Relaxed structures: Fm-3m Ag(111) on F-43m ErNiSb(110)

15 cells of Ag(111) on 4 of ErNiSb(110), with [10-1] along [1-10]; the film is strained by +2.1% and +0.0% in the plane and −0.6% along its normal. The learned potential PET-MAD placed the film on the substrate, for up to three pairs of terminations. DFT then relaxed up to 6 Å on each side of the interface, with the rest of the substrate held and the rest of the film rigid, and the same atoms of each slab alone.

The interface (Ag75Er40Ni40Sb40), relaxed in r2SCAN+rVV10:
195
Lattice="-8.8411 0 0 -4.4206 -12.5032 0 0 0 46.08" pbc="T T F"
Sb -11.052 -12.442 7.04
Sb -6.631 -12.442 7.04
Sb -6.631 -6.19 7.04
Sb -2.211 -6.19 7.04
Er -11.054 -9.325 7.096
Er -6.634 -9.325 7.096
Er -6.634 -3.073 7.096
Er -2.213 -3.073 7.096
Ni -8.845 -11.008 7.292
Ni -4.424 -11.008 7.292
Ni -8.845 -4.757 7.292
Ni -4.424 -4.757 7.292
Sb -8.843 -9.364 9.342
Sb -4.423 -9.364 9.342
Sb -8.843 -3.113 9.342
Sb -4.423 -3.113 9.342
Ni -11.052 -7.841 9.361
Ni -6.631 -7.841 9.361
Er -8.841 -6.251 9.366
Er -4.42 -6.251 9.366
Ni -6.631 -1.589 9.361
Ni -2.211 -1.589 9.361
Er -4.42 0.001 9.366
Er 0 0.001 9.366
Ni -8.841 -10.94 11.606
Ni -4.421 -10.94 11.606
Er -11.051 -9.377 11.606
Er -6.631 -9.377 11.606
Sb -6.631 -6.252 11.606
Sb -2.21 -6.252 11.606
Ni -8.841 -4.689 11.606
Ni -4.421 -4.689 11.606
Er -6.631 -3.126 11.606
Er -2.21 -3.126 11.606
Sb -6.631 0 11.606
Sb -2.21 0 11.606
Sb -8.841 -9.377 13.816
Sb -4.421 -9.377 13.816
Ni -11.051 -7.814 13.816
Ni -6.631 -7.814 13.816
Er -8.841 -6.252 13.816
Er -4.421 -6.252 13.816
Sb -8.841 -3.126 13.816
Sb -4.421 -3.126 13.816
Ni -6.631 -1.563 13.816
Ni -2.21 -1.563 13.816
Er -4.421 0 13.816
Er 0 0 13.816
Ni -8.841 -10.94 16.026
Ni -4.421 -10.94 16.026
Er -11.051 -9.377 16.026
Er -6.631 -9.377 16.026
Sb -6.631 -6.252 16.026
Sb -2.21 -6.252 16.026
Ni -8.841 -4.689 16.026
Ni -4.421 -4.689 16.026
Er -6.631 -3.126 16.026
Er -2.21 -3.126 16.026
Sb -6.631 0 16.026
Sb -2.21 0 16.026
Sb -8.841 -9.377 18.237
Sb -4.421 -9.377 18.237
Ni -11.051 -7.814 18.237
Ni -6.631 -7.814 18.237
Er -8.841 -6.252 18.237
Er -4.421 -6.252 18.237
Sb -8.841 -3.126 18.237
Sb -4.421 -3.126 18.237
Ni -6.631 -1.563 18.237
Ni -2.21 -1.563 18.237
Er -4.421 0 18.237
Er 0 0 18.237
Ni -8.841 -10.94 20.447
Ni -4.421 -10.94 20.447
Er -11.051 -9.377 20.447
Er -6.631 -9.377 20.447
Sb -6.631 -6.252 20.447
Sb -2.21 -6.252 20.447
Ni -8.841 -4.689 20.447
Ni -4.421 -4.689 20.447
Er -6.631 -3.126 20.447
Er -2.21 -3.126 20.447
Sb -6.631 0 20.447
Sb -2.21 0 20.447
Ni -6.63 -1.558 22.647
Sb -8.831 -9.382 22.664
Sb -4.428 -9.382 22.664
Ni -11.05 -7.814 22.652
Ni -6.63 -7.821 22.675
Er -8.84 -6.264 22.667
Er -4.418 -6.264 22.665
Sb -8.845 -3.132 22.65
Sb -4.415 -3.131 22.65
Ni -2.21 -1.561 22.663
Er -4.412 -0.006 22.668
Er -0.007 -0.007 22.665
Er -6.633 -3.144 24.834
Sb -6.63 -12.495 24.923
Ni -8.839 -10.966 24.864
Ni -4.418 -10.966 24.855
Er -11.046 -9.369 24.86
Er -6.631 -9.369 24.92
Sb -6.626 -6.261 24.904
Sb -2.21 -6.235 24.892
Ni -8.84 -4.722 24.861
Ni -4.416 -4.713 24.855
Er -2.207 -3.116 24.872
Sb -6.63 -0.002 24.865
Ni -11.055 -7.797 26.972
Sb -8.857 -3.062 27.004
Sb -4.408 -3.053 26.988
Ni -6.641 -1.623 26.965
Er -13.216 -12.472 27.095
Er -8.885 -12.48 27.106
Sb -4.368 -9.353 27.06
Sb -8.887 -9.347 27.086
Er -8.808 -6.228 27.122
Er -4.442 -6.21 27.122
Ni -2.2 -1.56 27.136
Ni -6.61 -7.814 27.152
Ag -2.044 -3.441 29.297
Ag -6.46 -10.993 29.467
Ag -10.875 -8.362 29.545
Ag -6.502 -5.968 29.466
Ag -6.483 -0.837 29.508
Ag -12.383 -10.877 29.55
Ag -9.393 -10.882 29.586
Ag -7.906 -8.381 29.577
Ag -5.027 -8.358 29.594
Ag -4.989 -3.512 29.607
Ag -7.891 -3.449 29.564
Ag -3.463 -0.964 29.643
Ag -0.623 -0.978 29.691
Ag -9.454 -5.89 29.829
Ag -3.418 -5.93 29.753
Ag -10.877 -11.694 31.905
Ag -7.94 -11.716 31.925
Ag -4.976 -11.714 31.928
Ag -6.458 -9.255 31.904
Ag -9.401 -9.21 31.921
Ag -3.51 -9.213 31.91
Ag -6.463 -4.227 31.905
Ag -3.489 -4.18 31.936
Ag -7.904 -1.709 31.925
Ag -5.004 -1.712 31.911
Ag -10.876 -6.751 32.039
Ag -7.904 -6.733 31.971
Ag -4.999 -6.715 31.95
Ag -9.408 -4.152 31.951
Ag -2.051 -1.739 31.973
Ag -10.872 -10.021 34.272
Ag -7.925 -10.021 34.272
Ag -4.978 -10.021 34.272
Ag -9.398 -7.521 34.272
Ag -6.451 -7.521 34.272
Ag -3.504 -7.521 34.272
Ag -7.925 -5.02 34.272
Ag -4.978 -5.02 34.272
Ag -2.03 -5.02 34.272
Ag -9.398 -2.519 34.272
Ag -6.451 -2.519 34.272
Ag -3.504 -2.519 34.272
Ag -7.925 -0.019 34.272
Ag -4.978 -0.019 34.272
Ag -2.03 -0.019 34.272
Ag -12.345 -10.844 36.604
Ag -9.398 -10.844 36.604
Ag -6.451 -10.844 36.604
Ag -10.871 -8.343 36.604
Ag -7.924 -8.343 36.604
Ag -4.977 -8.343 36.604
Ag -9.398 -5.842 36.604
Ag -6.451 -5.842 36.604
Ag -3.504 -5.842 36.604
Ag -7.924 -3.342 36.604
Ag -4.977 -3.342 36.604
Ag -2.03 -3.342 36.604
Ag -6.451 -0.841 36.604
Ag -3.504 -0.841 36.604
Ag -0.557 -0.841 36.604
Ag -10.872 -11.673 38.943
Ag -7.925 -11.673 38.943
Ag -4.978 -11.673 38.943
Ag -9.399 -9.173 38.943
Ag -6.452 -9.173 38.943
Ag -3.505 -9.173 38.943
Ag -10.872 -6.672 38.943
Ag -7.925 -6.672 38.943
Ag -4.978 -6.672 38.943
Ag -9.399 -4.171 38.943
Ag -6.452 -4.171 38.943
Ag -3.505 -4.171 38.943
Ag -7.925 -1.671 38.943
Ag -4.978 -1.671 38.943
Ag -2.031 -1.671 38.943

The strained slab of Fm-3m Ag(111) alone (Ag75), relaxed in r2SCAN+rVV10:
75
Lattice="-8.8411 0 0 -4.4206 -12.5032 0 0 0 22.4" pbc="T T F"
Ag -12.343 -10.933 6.542
Ag -9.396 -10.934 6.542
Ag -6.448 -10.933 6.542
Ag -10.869 -8.434 6.542
Ag -7.922 -8.433 6.542
Ag -4.975 -8.433 6.542
Ag -9.396 -5.932 6.542
Ag -6.447 -5.933 6.542
Ag -3.5 -5.932 6.542
Ag -7.922 -3.433 6.542
Ag -4.974 -3.432 6.542
Ag -2.027 -3.432 6.542
Ag -6.448 -0.932 6.542
Ag -3.5 -0.931 6.542
Ag -0.554 -0.931 6.542
Ag -10.867 -11.745 8.865
Ag -7.92 -11.745 8.865
Ag -4.973 -11.745 8.865
Ag -9.393 -9.244 8.865
Ag -6.446 -9.244 8.865
Ag -3.499 -9.244 8.865
Ag -10.866 -6.744 8.865
Ag -7.919 -6.744 8.864
Ag -4.972 -6.743 8.865
Ag -9.393 -4.243 8.865
Ag -6.446 -4.243 8.865
Ag -3.499 -4.242 8.865
Ag -7.921 -1.742 8.865
Ag -4.973 -1.742 8.865
Ag -2.026 -1.742 8.865
Ag -10.868 -10.051 11.197
Ag -7.921 -10.051 11.197
Ag -4.974 -10.051 11.197
Ag -9.394 -7.55 11.197
Ag -6.447 -7.55 11.197
Ag -3.5 -7.55 11.197
Ag -7.921 -5.049 11.197
Ag -4.974 -5.049 11.197
Ag -2.027 -5.049 11.197
Ag -9.394 -2.549 11.197
Ag -6.447 -2.549 11.197
Ag -3.5 -2.549 11.197
Ag -7.921 -0.048 11.197
Ag -4.974 -0.048 11.197
Ag -2.027 -0.048 11.197
Ag -12.341 -10.873 13.529
Ag -9.394 -10.873 13.529
Ag -6.447 -10.873 13.529
Ag -10.868 -8.372 13.529
Ag -7.921 -8.372 13.529
Ag -4.973 -8.372 13.529
Ag -9.394 -5.872 13.529
Ag -6.447 -5.872 13.529
Ag -3.5 -5.872 13.529
Ag -7.92 -3.371 13.529
Ag -4.973 -3.371 13.529
Ag -2.026 -3.371 13.529
Ag -6.447 -0.87 13.529
Ag -3.5 -0.87 13.529
Ag -0.553 -0.87 13.529
Ag -10.869 -11.703 15.869
Ag -7.922 -11.703 15.869
Ag -4.974 -11.703 15.869
Ag -9.395 -9.202 15.869
Ag -6.448 -9.202 15.869
Ag -3.501 -9.202 15.869
Ag -10.869 -6.701 15.869
Ag -7.922 -6.701 15.869
Ag -4.974 -6.701 15.869
Ag -9.395 -4.201 15.869
Ag -6.448 -4.201 15.869
Ag -3.501 -4.201 15.869
Ag -7.922 -1.7 15.869
Ag -4.975 -1.7 15.869
Ag -2.027 -1.7 15.869
